Relaxed structures from a DFT study of GaEt3 adsorbed on bare Pt(111)

They can include metastable forms and reference structures, such as a clean host or a free molecule. Learned potentials proposed many of the starting structures, and made any amorphous part.

A slab (C6GaH15Pt64), relaxed in r2SCAN+rVV10 with the first 32 atoms held:
86
Lattice="11.1024 0 0 -5.5512 9.615 0 0 0 28" pbc="T T F"
Pt 0 1.603 5
Pt 2.776 1.603 5
Pt 5.551 1.603 5
Pt 8.327 1.603 5
Pt -1.388 4.006 5
Pt 1.388 4.006 5
Pt 4.163 4.006 5
Pt 6.939 4.006 5
Pt -2.776 6.41 5
Pt 0 6.41 5
Pt 2.776 6.41 5
Pt 5.551 6.41 5
Pt -4.163 8.814 5
Pt -1.388 8.814 5
Pt 1.388 8.814 5
Pt 4.163 8.814 5
Pt 1.388 0.801 7.266
Pt 4.163 0.801 7.266
Pt 6.939 0.801 7.266
Pt 9.715 0.801 7.266
Pt 0 3.205 7.266
Pt 2.776 3.205 7.266
Pt 5.551 3.205 7.266
Pt 8.327 3.205 7.266
Pt -1.388 5.609 7.266
Pt 1.388 5.609 7.266
Pt 4.163 5.609 7.266
Pt 6.939 5.609 7.266
Pt -2.776 8.012 7.266
Pt 0 8.012 7.266
Pt 2.776 8.012 7.266
Pt 5.551 8.012 7.266
Pt -0.001 -0.001 9.499
Pt -1.388 2.404 9.505
Pt 1.386 2.408 9.51
Pt 4.163 2.403 9.509
Pt 6.939 2.404 9.509
Pt -2.775 4.809 9.51
Pt 0.001 4.812 9.518
Pt 2.773 4.807 9.511
Pt 5.55 4.807 9.509
Pt -4.159 7.209 9.51
Pt -1.384 7.207 9.519
Pt 1.382 7.209 9.519
Pt 4.162 7.21 9.506
Pt -2.775 9.614 9.505
Pt 0 9.612 9.511
Pt 2.771 9.611 9.51
Pt -0.002 1.594 11.785
Pt 2.775 1.604 11.789
Pt 5.549 1.609 11.794
Pt 8.323 1.6 11.789
Pt -1.398 3.997 11.787
Pt 1.389 4.002 11.801
Pt 4.17 4.002 11.794
Pt 6.931 4 11.793
Pt -2.78 6.408 11.8
Pt 2.786 6.405 11.788
Pt 5.553 6.407 11.789
Pt -4.171 8.817 11.785
Pt -1.392 8.824 11.788
Pt 1.388 8.816 11.8
Pt 4.168 8.816 11.785
Pt -0.001 6.409 11.852
H 1.207 4.181 14.044
H -1.339 3.645 14.134
H -2.539 6.448 14.056
H 3.035 6.622 14.115
H 1.305 8.566 14.067
H -1.725 8.92 14.118
Ga -0.007 6.396 14.544
C 0.531 4.498 14.872
C -1.919 6.881 14.876
C 1.37 7.808 14.882
H -0.347 2.49 15.017
C -0.645 3.544 14.991
C 2.783 7.26 14.985
H 3.549 8.042 15.02
C -2.155 8.378 14.983
H -3.217 8.648 15.013
H 1.163 4.461 15.768
H -2.262 6.36 15.779
H 1.091 8.357 15.79
H -1.241 3.749 15.884
H 2.906 6.625 15.867
H -1.673 8.799 15.869

A slab (C6GaH15Pt64), relaxed in r2SCAN+rVV10 with the first 32 atoms held:
86
Lattice="11.1024 0 0 -5.5512 9.615 0 0 0 28" pbc="T T F"
Pt 0 1.603 5
Pt 2.776 1.603 5
Pt 5.551 1.603 5
Pt 8.327 1.603 5
Pt -1.388 4.006 5
Pt 1.388 4.006 5
Pt 4.163 4.006 5
Pt 6.939 4.006 5
Pt -2.776 6.41 5
Pt 0 6.41 5
Pt 2.776 6.41 5
Pt 5.551 6.41 5
Pt -4.163 8.814 5
Pt -1.388 8.814 5
Pt 1.388 8.814 5
Pt 4.163 8.814 5
Pt 1.388 0.801 7.266
Pt 4.163 0.801 7.266
Pt 6.939 0.801 7.266
Pt 9.715 0.801 7.266
Pt 0 3.205 7.266
Pt 2.776 3.205 7.266
Pt 5.551 3.205 7.266
Pt 8.327 3.205 7.266
Pt -1.388 5.609 7.266
Pt 1.388 5.609 7.266
Pt 4.163 5.609 7.266
Pt 6.939 5.609 7.266
Pt -2.776 8.012 7.266
Pt 0 8.012 7.266
Pt 2.776 8.012 7.266
Pt 5.551 8.012 7.266
Pt -0.002 0.022 9.541
Pt 2.772 0.001 9.496
Pt 8.335 0.024 9.545
Pt 4.16 2.407 9.488
Pt 6.971 2.396 9.531
Pt -2.758 4.79 9.518
Pt -0.007 4.789 9.539
Pt 2.755 4.794 9.517
Pt 5.552 4.801 9.498
Pt -1.384 7.197 9.509
Pt 1.387 7.205 9.505
Pt 4.158 7.216 9.5
Pt 6.939 7.206 9.497
Pt 0.002 9.614 9.497
Pt 1.35 2.404 9.556
Pt 9.719 2.376 9.612
Pt 2.786 1.601 11.762
Pt 5.533 1.605 11.761
Pt 4.168 4.01 11.788
Pt 6.925 4.013 11.781
Pt -2.792 6.41 11.787
Pt 2.792 6.414 11.787
Pt 5.549 6.404 11.789
Pt -0.005 6.464 11.821
Pt -4.163 8.793 11.776
Pt -1.398 8.816 11.778
Pt 1.39 8.81 11.769
Pt 4.168 8.798 11.794
Pt -1.431 3.974 11.855
Pt 1.427 3.99 11.874
Pt 8.288 1.586 12.028
Pt 0.03 1.558 12.056
Ga 0.009 4.879 13.673
C 0.182 1.37 14.115
C 7.941 1.624 14.074
H 7.039 2.228 14.207
H 1.354 9.351 14.35
H 2.078 0.34 14.37
H 10.679 0.492 14.352
H 2.204 2.105 14.446
H 8.788 2.18 14.476
H -0.328 2.254 14.503
H 3.104 9.239 14.567
C 7.788 0.269 14.724
C 1.57 1.25 14.7
H -2.019 6.373 15.321
H -2.476 4.68 15.413
C -0.328 5.023 15.595
H 7.656 0.399 15.807
H 1.496 1.207 15.795
C -1.786 5.426 15.814
H 0.366 5.773 15.984
H -0.086 4.07 16.071
H -2.003 5.543 16.88

A slab (C6GaH15Pt64), relaxed in r2SCAN+rVV10 with the first 32 atoms held:
86
Lattice="11.1024 0 0 -5.5512 9.615 0 0 0 28" pbc="T T F"
Pt 0 1.603 5
Pt 2.776 1.603 5
Pt 5.551 1.603 5
Pt 8.327 1.603 5
Pt -1.388 4.006 5
Pt 1.388 4.006 5
Pt 4.163 4.006 5
Pt 6.939 4.006 5
Pt -2.776 6.41 5
Pt 0 6.41 5
Pt 2.776 6.41 5
Pt 5.551 6.41 5
Pt -4.163 8.814 5
Pt -1.388 8.814 5
Pt 1.388 8.814 5
Pt 4.163 8.814 5
Pt 1.388 0.801 7.266
Pt 4.163 0.801 7.266
Pt 6.939 0.801 7.266
Pt 9.715 0.801 7.266
Pt 0 3.205 7.266
Pt 2.776 3.205 7.266
Pt 5.551 3.205 7.266
Pt 8.327 3.205 7.266
Pt -1.388 5.609 7.266
Pt 1.388 5.609 7.266
Pt 4.163 5.609 7.266
Pt 6.939 5.609 7.266
Pt -2.776 8.012 7.266
Pt 0 8.012 7.266
Pt 2.776 8.012 7.266
Pt 5.551 8.012 7.266
Pt -1.381 2.4 9.495
Pt 1.397 2.395 9.504
Pt 4.161 2.385 9.525
Pt 6.931 2.394 9.506
Pt -2.776 4.812 9.498
Pt 0 4.828 9.535
Pt 2.78 4.8 9.504
Pt 5.556 4.808 9.501
Pt -4.154 7.233 9.541
Pt 1.367 7.201 9.546
Pt 4.162 7.209 9.5
Pt -5.529 9.604 9.535
Pt -0.012 9.612 9.531
Pt 2.773 9.607 9.498
Pt -1.369 7.215 9.552
Pt -2.785 9.592 9.572
Pt -0.007 1.602 11.785
Pt 2.743 1.613 11.838
Pt 5.607 1.623 11.844
Pt 8.337 1.601 11.784
Pt -1.386 3.993 11.782
Pt 1.388 3.988 11.774
Pt 4.17 4.017 11.791
Pt 6.951 4.003 11.784
Pt -2.768 6.397 11.778
Pt 2.787 6.405 11.78
Pt 5.555 6.391 11.782
Pt 1.414 8.8 11.796
Pt 4.156 8.812 11.776
Pt -1.383 8.778 11.873
Pt 0.013 6.393 12.011
Pt -4.201 8.787 12.03
Ga 4.209 0.844 13.68
C -0.007 6.329 14.082
C -4.436 8.791 14.089
H -0.96 5.856 14.332
H 5.587 8.741 14.254
H 1.458 0.164 14.41
H 1.205 4.554 14.392
H -0.039 7.378 14.388
H 2.117 6.069 14.466
H 7.022 6.69 14.494
H -2.637 7.698 14.634
C 1.158 5.602 14.71
C -3.716 7.673 14.805
H 2.265 2.386 15.446
H 3.777 3.28 15.408
C 4.037 1.123 15.607
H 1.047 5.612 15.803
C 3.275 2.423 15.863
H -3.888 7.764 15.887
H 3.526 0.257 16.037
H 5.047 1.155 16.021
H 3.185 2.619 16.935

A slab (C6GaH15Pt64), relaxed in rev-vdW-DF2 with the first 32 atoms held:
86
Lattice="11.1835 0 0 -5.5917 9.6852 0 0 0 28.2044" pbc="T T F"
Pt 0 1.615 5.037
Pt 2.796 1.615 5.037
Pt 5.591 1.615 5.037
Pt 8.388 1.615 5.037
Pt -1.398 4.035 5.037
Pt 1.398 4.035 5.037
Pt 4.193 4.035 5.037
Pt 6.99 4.035 5.037
Pt -2.796 6.457 5.037
Pt 0 6.457 5.037
Pt 2.796 6.457 5.037
Pt 5.592 6.457 5.037
Pt -4.193 8.878 5.037
Pt -1.398 8.878 5.037
Pt 1.398 8.878 5.037
Pt 4.193 8.878 5.037
Pt 1.398 0.807 7.319
Pt 4.193 0.807 7.319
Pt 6.99 0.807 7.319
Pt 9.786 0.807 7.319
Pt 0 3.228 7.319
Pt 2.796 3.228 7.319
Pt 5.592 3.228 7.319
Pt 8.388 3.228 7.319
Pt -1.398 5.65 7.319
Pt 1.398 5.65 7.319
Pt 4.193 5.65 7.319
Pt 6.99 5.65 7.319
Pt -2.796 8.07 7.319
Pt 0 8.07 7.319
Pt 2.796 8.07 7.319
Pt 5.592 8.07 7.319
Pt 0 0 9.569
Pt 2.797 -0.001 9.574
Pt -1.398 2.423 9.574
Pt 1.397 2.426 9.578
Pt 4.194 2.421 9.578
Pt 6.99 2.422 9.578
Pt -2.795 4.844 9.579
Pt 0.001 4.85 9.589
Pt 2.794 4.842 9.579
Pt 5.591 4.842 9.578
Pt -4.189 7.262 9.579
Pt -1.392 7.259 9.589
Pt 1.391 7.261 9.589
Pt 4.193 7.263 9.575
Pt 0.001 9.683 9.579
Pt 2.792 9.681 9.578
Pt 0 1.608 11.866
Pt 2.796 1.617 11.872
Pt 5.591 1.621 11.876
Pt 8.386 1.612 11.872
Pt -1.406 4.028 11.87
Pt 1.401 4.033 11.883
Pt 4.2 4.033 11.876
Pt 6.985 4.031 11.876
Pt -2.799 6.455 11.882
Pt 0.001 6.457 11.949
Pt 2.807 6.453 11.87
Pt 5.595 6.455 11.872
Pt -4.198 8.881 11.867
Pt -1.399 8.889 11.87
Pt 1.399 8.882 11.882
Pt 4.2 8.88 11.866
H 1.206 4.235 14.181
H -2.523 6.526 14.184
H 1.326 8.611 14.187
H -1.313 3.653 14.287
H 3.086 6.715 14.279
H -1.763 8.997 14.281
Ga 0.003 6.456 14.705
C 0.543 4.54 15.031
C -1.925 6.949 15.032
C 1.394 7.88 15.033
H -0.324 2.528 15.235
C -0.634 3.586 15.167
C 2.808 7.335 15.162
H 3.571 8.13 15.23
C -2.16 8.446 15.163
H -3.23 8.709 15.233
H 1.191 4.518 15.926
H -2.267 6.402 15.93
H 1.092 8.447 15.932
H 2.917 6.684 16.044
H -1.65 8.866 16.045
H -1.249 3.816 16.051

A slab (C6GaH15Pt64), relaxed in vdW-DF2 with the first 32 atoms held:
86
Lattice="11.6431 0 0 -5.8215 10.0832 0 0 0 29.3636" pbc="T T F"
Pt 0 1.681 5.243
Pt 2.911 1.681 5.243
Pt 5.821 1.681 5.243
Pt 8.732 1.681 5.243
Pt -1.456 4.201 5.243
Pt 1.456 4.201 5.243
Pt 4.366 4.201 5.243
Pt 7.277 4.201 5.243
Pt -2.911 6.722 5.243
Pt 0 6.722 5.243
Pt 2.911 6.722 5.243
Pt 5.821 6.722 5.243
Pt -4.366 9.243 5.243
Pt -1.456 9.243 5.243
Pt 1.456 9.243 5.243
Pt 4.366 9.243 5.243
Pt 1.456 0.84 7.62
Pt 4.366 0.84 7.62
Pt 7.277 0.84 7.62
Pt 10.188 0.84 7.62
Pt 0 3.361 7.62
Pt 2.911 3.361 7.62
Pt 5.821 3.361 7.62
Pt 8.732 3.361 7.62
Pt -1.456 5.882 7.62
Pt 1.456 5.882 7.62
Pt 4.366 5.882 7.62
Pt 7.277 5.882 7.62
Pt -2.911 8.402 7.62
Pt 0 8.402 7.62
Pt 2.911 8.402 7.62
Pt 5.821 8.402 7.62
Pt 0 -0.001 9.966
Pt 2.91 -0.001 9.969
Pt 5.821 0 9.969
Pt -1.456 2.519 9.969
Pt 1.454 2.522 9.971
Pt 4.366 2.519 9.972
Pt 7.277 2.52 9.972
Pt 0.001 5.046 9.976
Pt 2.911 5.04 9.97
Pt 5.821 5.041 9.972
Pt 8.731 5.041 9.969
Pt -4.364 7.562 9.971
Pt -1.452 7.558 9.976
Pt 1.45 7.561 9.976
Pt 4.366 7.562 9.969
Pt 2.909 10.08 9.971
Pt 0 1.675 12.369
Pt 2.909 1.681 12.372
Pt 5.82 1.684 12.375
Pt 8.73 1.678 12.372
Pt -1.462 4.197 12.36
Pt 1.457 4.198 12.37
Pt 4.37 4.198 12.375
Pt 7.272 4.197 12.374
Pt -2.915 6.719 12.37
Pt -0.001 6.72 12.416
Pt 2.915 6.718 12.361
Pt 5.823 6.72 12.373
Pt -4.371 9.243 12.369
Pt -1.456 9.248 12.361
Pt 1.455 9.245 12.37
Pt 4.368 9.244 12.369
H 1.16 4.529 15.043
H -2.488 6.804 15.036
H 1.303 8.825 15.04
H -1.333 3.888 15.079
H 3.106 6.986 15.081
H -1.795 9.284 15.083
Ga -0.009 6.718 15.768
C 0.51 4.748 15.903
C -1.976 7.255 15.9
C 1.438 8.153 15.902
H -0.353 2.724 15.967
C -0.68 3.771 15.954
C 2.879 7.612 15.955
H 3.622 8.418 15.967
C -2.227 8.774 15.954
H -3.297 9.015 15.964
H -1.3 3.936 16.839
H 1.141 4.641 16.794
H -2.387 6.759 16.787
H 3.045 6.994 16.842
H 1.214 8.755 16.791
H -1.777 9.225 16.843

A slab (C6GaH15Pt64), relaxed in rev-vdW-DF2 with the first 32 atoms held:
86
Lattice="11.1835 0 0 -5.5917 9.6852 0 0 0 28.2044" pbc="T T F"
Pt 0 1.615 5.037
Pt 2.796 1.615 5.037
Pt 5.591 1.615 5.037
Pt 8.388 1.615 5.037
Pt -1.398 4.035 5.037
Pt 1.398 4.035 5.037
Pt 4.193 4.035 5.037
Pt 6.99 4.035 5.037
Pt -2.796 6.457 5.037
Pt 0 6.457 5.037
Pt 2.796 6.457 5.037
Pt 5.592 6.457 5.037
Pt -4.193 8.878 5.037
Pt -1.398 8.878 5.037
Pt 1.398 8.878 5.037
Pt 4.193 8.878 5.037
Pt 1.398 0.807 7.319
Pt 4.193 0.807 7.319
Pt 6.99 0.807 7.319
Pt 9.786 0.807 7.319
Pt 0 3.228 7.319
Pt 2.796 3.228 7.319
Pt 5.592 3.228 7.319
Pt 8.388 3.228 7.319
Pt -1.398 5.65 7.319
Pt 1.398 5.65 7.319
Pt 4.193 5.65 7.319
Pt 6.99 5.65 7.319
Pt -2.796 8.07 7.319
Pt 0 8.07 7.319
Pt 2.796 8.07 7.319
Pt 5.592 8.07 7.319
Pt -1.393 2.418 9.565
Pt 1.403 2.413 9.572
Pt 4.19 2.404 9.591
Pt 6.983 2.413 9.574
Pt -2.797 4.847 9.567
Pt 2.799 4.836 9.573
Pt 5.595 4.842 9.57
Pt -0.002 4.864 9.604
Pt -4.187 7.286 9.608
Pt -1.381 7.268 9.619
Pt 1.376 7.254 9.614
Pt 4.191 7.262 9.569
Pt -5.572 9.674 9.604
Pt -2.808 9.664 9.637
Pt -0.013 9.682 9.597
Pt 2.792 9.679 9.568
Pt -0.01 1.615 11.867
Pt 2.758 1.626 11.915
Pt 5.645 1.636 11.916
Pt 8.396 1.613 11.869
Pt -1.399 4.024 11.866
Pt 1.396 4.02 11.856
Pt 4.197 4.047 11.874
Pt 6.999 4.034 11.869
Pt -2.792 6.444 11.857
Pt 5.591 6.438 11.863
Pt 2.804 6.452 11.863
Pt -1.398 8.845 11.949
Pt 1.42 8.866 11.878
Pt 4.182 8.876 11.857
Pt 0.011 6.441 12.093
Pt -4.235 8.851 12.111
Ga 4.239 0.861 13.783
C -0.018 6.394 14.181
C -4.485 8.853 14.186
H 5.61 8.796 14.341
H -0.991 5.942 14.429
H 1.441 0.168 14.505
H 1.162 4.59 14.519
H -0.029 7.455 14.476
H 2.106 6.1 14.594
H 7.062 6.746 14.611
C 1.129 5.648 14.829
H -2.674 7.771 14.763
C -3.763 7.741 14.92
H 2.268 2.364 15.626
H 3.768 3.303 15.555
C 4.083 1.141 15.732
H 1 5.669 15.929
C 3.295 2.422 16.016
H -3.952 7.841 16.006
H 5.112 1.194 16.119
H 3.603 0.25 16.163
H 3.23 2.608 17.1

A slab (C6GaH15Pt64), relaxed in vdW-DF2 with the first 32 atoms held:
86
Lattice="11.6431 0 0 -5.8215 10.0832 0 0 0 29.3636" pbc="T T F"
Pt 0 1.681 5.243
Pt 2.911 1.681 5.243
Pt 5.821 1.681 5.243
Pt 8.732 1.681 5.243
Pt -1.456 4.201 5.243
Pt 1.456 4.201 5.243
Pt 4.366 4.201 5.243
Pt 7.277 4.201 5.243
Pt -2.911 6.722 5.243
Pt 0 6.722 5.243
Pt 2.911 6.722 5.243
Pt 5.821 6.722 5.243
Pt -4.366 9.243 5.243
Pt -1.456 9.243 5.243
Pt 1.456 9.243 5.243
Pt 4.366 9.243 5.243
Pt 1.456 0.84 7.62
Pt 4.366 0.84 7.62
Pt 7.277 0.84 7.62
Pt 10.188 0.84 7.62
Pt 0 3.361 7.62
Pt 2.911 3.361 7.62
Pt 5.821 3.361 7.62
Pt 8.732 3.361 7.62
Pt -1.456 5.882 7.62
Pt 1.456 5.882 7.62
Pt 4.366 5.882 7.62
Pt 7.277 5.882 7.62
Pt -2.911 8.402 7.62
Pt 0 8.402 7.62
Pt 2.911 8.402 7.62
Pt 5.821 8.402 7.62
Pt -1.444 2.515 9.952
Pt 1.465 2.507 9.96
Pt 4.359 2.488 9.99
Pt 7.265 2.505 9.965
Pt 2.914 5.031 9.959
Pt 5.828 5.042 9.956
Pt -2.911 5.051 9.956
Pt -0.003 5.077 10.007
Pt 1.421 7.547 10.019
Pt -4.349 7.596 10.015
Pt -1.43 7.568 10.03
Pt 4.364 7.559 9.957
Pt -5.785 10.065 10.005
Pt -0.023 10.076 10.001
Pt 2.905 10.07 9.954
Pt -2.92 10.049 10.054
Pt 1.454 4.175 12.342
Pt 4.353 9.242 12.344
Pt -0.011 1.674 12.364
Pt 2.856 1.686 12.429
Pt 5.902 1.708 12.443
Pt 8.748 1.676 12.361
Pt -1.448 4.184 12.358
Pt 4.372 4.213 12.358
Pt 7.295 4.194 12.36
Pt -2.898 6.704 12.353
Pt 2.923 6.712 12.353
Pt 5.827 6.691 12.355
Pt 1.487 9.217 12.372
Pt -1.457 9.194 12.493
Pt 0.021 6.696 12.712
Pt -4.431 9.19 12.729
Ga 4.421 0.917 14.317
C -0.027 6.667 14.842
C -4.681 9.205 14.845
H 5.882 9.142 14.989
H 1.474 0.116 15.148
H -1.012 6.26 15.075
H 0.008 7.721 15.12
H 1.075 4.816 15.228
H 2.079 6.273 15.282
H 7.34 7.103 15.304
H -2.869 8.128 15.445
C 1.091 5.871 15.513
C -3.95 8.094 15.597
H 2.351 2.343 16.209
H 3.805 3.339 16.193
C 4.214 1.186 16.314
C 3.361 2.435 16.617
H 0.953 5.923 16.603
H 3.766 0.274 16.714
H 5.226 1.275 16.715
H -4.141 8.212 16.673
H 3.272 2.582 17.698
